Relaxed crystal structures

Hg3SiS2F6 (P-3m1), relaxed in HSE06+D3:
{"group": "P-3m1", "cell": {"a": 7.214, "c": 4.467}, "sites": [["Hg", "3e", 0.5, 0, 0], ["S", "2d", "1/3", "2/3", 0.7415], ["Si", "1a", 0, 0, 0], ["F", "6i", 0.1115, 0.8885, 0.2159]]}

Hg2(SO4)F2 (C2/c), relaxed in HSE06+D3:
{"group": "C2/c", "cell": {"a": 13.333, "b": 4.323, "c": 8.385, "beta": 114.41}, "sites": [["Hg", "8f", 0.159, 0.4533, 0.0653], ["S", "4e", 0, 0.0565, 0.25], ["F", "8f", 0.2487, 0.9319, 0.1385], ["O", "8f", 0.9996, 0.2566, 0.1061], ["O", "8f", 0.0997, 0.8658, 0.3124]]}

PbHg2S2O6F8 (P-3), relaxed in HSE06+D3:
{"group": "P-3", "cell": {"a": 5.248, "c": 12.243}, "sites": [["Pb", "1a", 0, 0, 0], ["Hg", "2d", "1/3", "2/3", 0.2203], ["S", "2d", "2/3", "1/3", 0.3507], ["F", "2d", "2/3", "1/3", 0.4772], ["F", "6g", 0.3126, 0.3189, 0.1003], ["O", "6g", 0.6704, 0.6022, 0.3229]]}

HgSO3F2 (P21/c), relaxed in HSE06+D3:
{"group": "P2_1/c", "cell": {"a": 9.735, "b": 4.466, "c": 8.616, "beta": 93.5}, "sites": [["Hg", "4e", 0.8918, 0.2051, 0.1194], ["F", "4e", 0.9977, 0.6741, 0.1393], ["S", "4e", 0.7088, 0.8295, 0.3864], ["O", "4e", 0.7053, 0.9894, 0.2414], ["O", "4e", 0.7028, 1.0147, 0.5227], ["O", "4e", 0.8139, 0.5983, 0.3986], ["F", "4e", 0.5721, 0.6572, 0.3802]]}

Hg2SO3F4 (P21/c), relaxed in HSE06+D3:
{"group": "P2_1/c", "cell": {"a": 15.796, "b": 4.47, "c": 8.016, "beta": 98.49}, "sites": [["Hg", "4e", 0.9115, 0.2567, 0.0531], ["Hg", "4e", 0.7496, 0.768, 0.214], ["F", "4e", 1.0034, 0.7455, 0.1187], ["F", "4e", 0.8271, 0.2617, 0.2287], ["F", "4e", 0.8255, 0.7871, -0.0067], ["S", "4e", 0.6313, 0.3263, 0.4129], ["O", "4e", 0.6325, 0.5065, 0.2636], ["O", "4e", 0.6277, 0.4993, 0.5629], ["O", "4e", 0.6945, 0.0908, 0.433], ["F", "4e", 0.5443, 0.1682, 0.3797]]}

Hg2SO3F4 (P21/c), relaxed in HSEsol:
{"group": "P2_1/c", "cell": {"a": 16.417, "b": 4.481, "c": 7.96, "beta": 98.28}, "sites": [["Hg", "4e", 0.9149, 0.2562, 0.0526], ["Hg", "4e", 0.7608, 0.7671, 0.2154], ["F", "4e", 0.0035, 0.7456, 0.1173], ["F", "4e", 0.8345, 0.2634, 0.2278], ["F", "4e", 0.8322, 0.7893, 0.993], ["S", "4e", 0.6482, 0.3253, 0.4149], ["O", "4e", 0.649, 0.5043, 0.2647], ["O", "4e", 0.6463, 0.4982, 0.566], ["O", "4e", 0.7077, 0.0871, 0.4334], ["F", "4e", 0.5639, 0.1734, 0.3845]]}

Hg3(BF4)2S2 (I-4), relaxed in HSE06+D3:
{"group": "I-4", "cell": {"a": 4.46, "c": 24.579}, "sites": [["Hg", "2a", 0, 0, 0], ["Hg", "4e", 0, 0, 0.3999], ["S", "4f", 0, 0.5, 0.9486], ["B", "4e", 0, 0, 0.1755], ["F", "8g", 0.1042, 0.2306, 0.1378], ["F", "8g", 0.2294, 0.8793, 0.2032]]}

Hg3(BF4)2S2 (R-3m), relaxed in HSE06+D3:
{"group": "R-3m", "cell": {"a": 7.232, "c": 18.706}, "sites": [["Hg", "9e", 0.5, 0, 0], ["S", "6c", 0, 0, 0.3959], ["B", "6c", 0, 0, 0.1957], ["F", "6c", 0, 0, 0.123], ["F", "18h", 0.8956, 0.1044, 0.2243]]}

Hg2SO3F4 (P21/c), relaxed in HSE06+D3:
{"group": "P2_1/c", "cell": {"a": 12.483, "b": 5.476, "c": 8.191, "beta": 82.82}, "sites": [["Hg", "4e", 0.9262, 0.2634, 0.1296], ["Hg", "4e", 0.7679, 0.7849, 0.4018], ["F", "4e", 0.9288, 0.0147, 0.3557], ["F", "4e", 0.9086, 0.4957, 0.4233], ["F", "4e", 0.8241, 0.8759, 0.6517], ["S", "4e", 0.6439, 0.3232, 0.6029], ["O", "4e", 0.7315, 0.3748, 0.6992], ["O", "4e", 0.6374, 0.076, 0.5487], ["O", "4e", 0.6333, 0.5059, 0.4779], ["F", "4e", 0.5417, 0.3587, 0.7268]]}

Hg2SO3F4 (P21/c), relaxed in HSE06+D3:
{"group": "P2_1/c", "cell": {"a": 10.141, "b": 8.019, "c": 7.197, "beta": 91.03}, "sites": [["Hg", "4e", 0.8475, 0.1133, 0.0973], ["Hg", "4e", 0.8549, 0.6481, 0.0526], ["F", "4e", 0.926, 0.9232, 0.862], ["F", "4e", 0.9197, 0.3502, 0.9656], ["F", "4e", 0.8185, 0.6304, 0.7434], ["S", "4e", 0.6285, 0.0799, 0.7562], ["O", "4e", 0.6824, 0.2468, 0.75], ["O", "4e", 0.6548, 0.9787, 0.5943], ["O", "4e", 0.6517, -0.002, 0.9314], ["F", "4e", 0.479, 0.1084, 0.7426]]}

Hg2SO3F4 (P21), relaxed in HSE06+D3:
{"group": "P2_1", "cell": {"a": 8.343, "b": 4.265, "c": 16.067, "beta": 105.37}, "sites": [["Hg", "2a", 0.991, 0.246, 0.2505], ["Hg", "2a", 0.8335, 0.7043, 0.4109], ["Hg", "2a", 0.5098, 0.2452, 0.2535], ["Hg", "2a", 0.3275, 0.7028, 0.4121], ["S", "2a", 0.6884, 0.8003, 0.1294], ["S", "2a", 0.1945, 0.6605, 0.1373], ["O", "2a", 0.8309, 0.9803, 0.1241], ["O", "2a", 0.7256, 0.5578, 0.1951], ["O", "2a", 0.0478, 0.4769, 0.135], ["O", "2a", 0.5444, -0.0171, 0.1311], ["O", "2a", 0.2293, 0.8997, 0.2028], ["O", "2a", 0.337, 0.4747, 0.1335], ["F", "2a", 0.0245, 0.7803, 0.3197], ["F", "2a", 0.1095, 0.5246, 0.4814], ["F", "2a", 0.7941, 0.2413, 0.342], ["F", "2a", 0.6365, 0.6242, 0.0431], ["F", "2a", 0.1481, 0.8324, 0.0504], ["F", "2a", 0.5511, 0.7632, 0.3249], ["F", "2a", 0.6271, 0.5497, 0.4956], ["F", "2a", 0.2933, 0.3134, 0.3313]]}

HgCdSO3F4 (P21), relaxed in HSE06+D3:
{"group": "P2_1", "cell": {"a": 8.132, "b": 4.28, "c": 15.951, "beta": 105.47}, "sites": [["Cd", "2a", 0.9932, 0.246, 0.2518], ["Hg", "2a", 0.8312, 0.6999, 0.4079], ["Cd", "2a", 0.5038, 0.2415, 0.2536], ["Hg", "2a", 0.3253, 0.7031, 0.4107], ["S", "2a", 0.6884, 0.8049, 0.1332], ["S", "2a", 0.1915, 0.6681, 0.1362], ["O", "2a", 0.8362, 0.9869, 0.1321], ["O", "2a", 0.7228, 0.5526, 0.1959], ["O", "2a", 0.0432, 0.4846, 0.136], ["O", "2a", 0.5419, 0.9882, 0.1357], ["O", "2a", 0.2255, 0.9155, 0.2], ["O", "2a", 0.3388, 0.4839, 0.1352], ["F", "2a", 0.0271, 0.7617, 0.3178], ["F", "2a", 0.1078, 0.5183, 0.4804], ["F", "2a", 0.7906, 0.2233, 0.3371], ["F", "2a", 0.6376, 0.6462, 0.0439], ["F", "2a", 0.144, 0.8308, 0.0474], ["F", "2a", 0.5439, 0.7495, 0.3227], ["F", "2a", 0.6254, 0.5438, 0.4923], ["F", "2a", 0.2893, 0.2996, 0.3295]]}
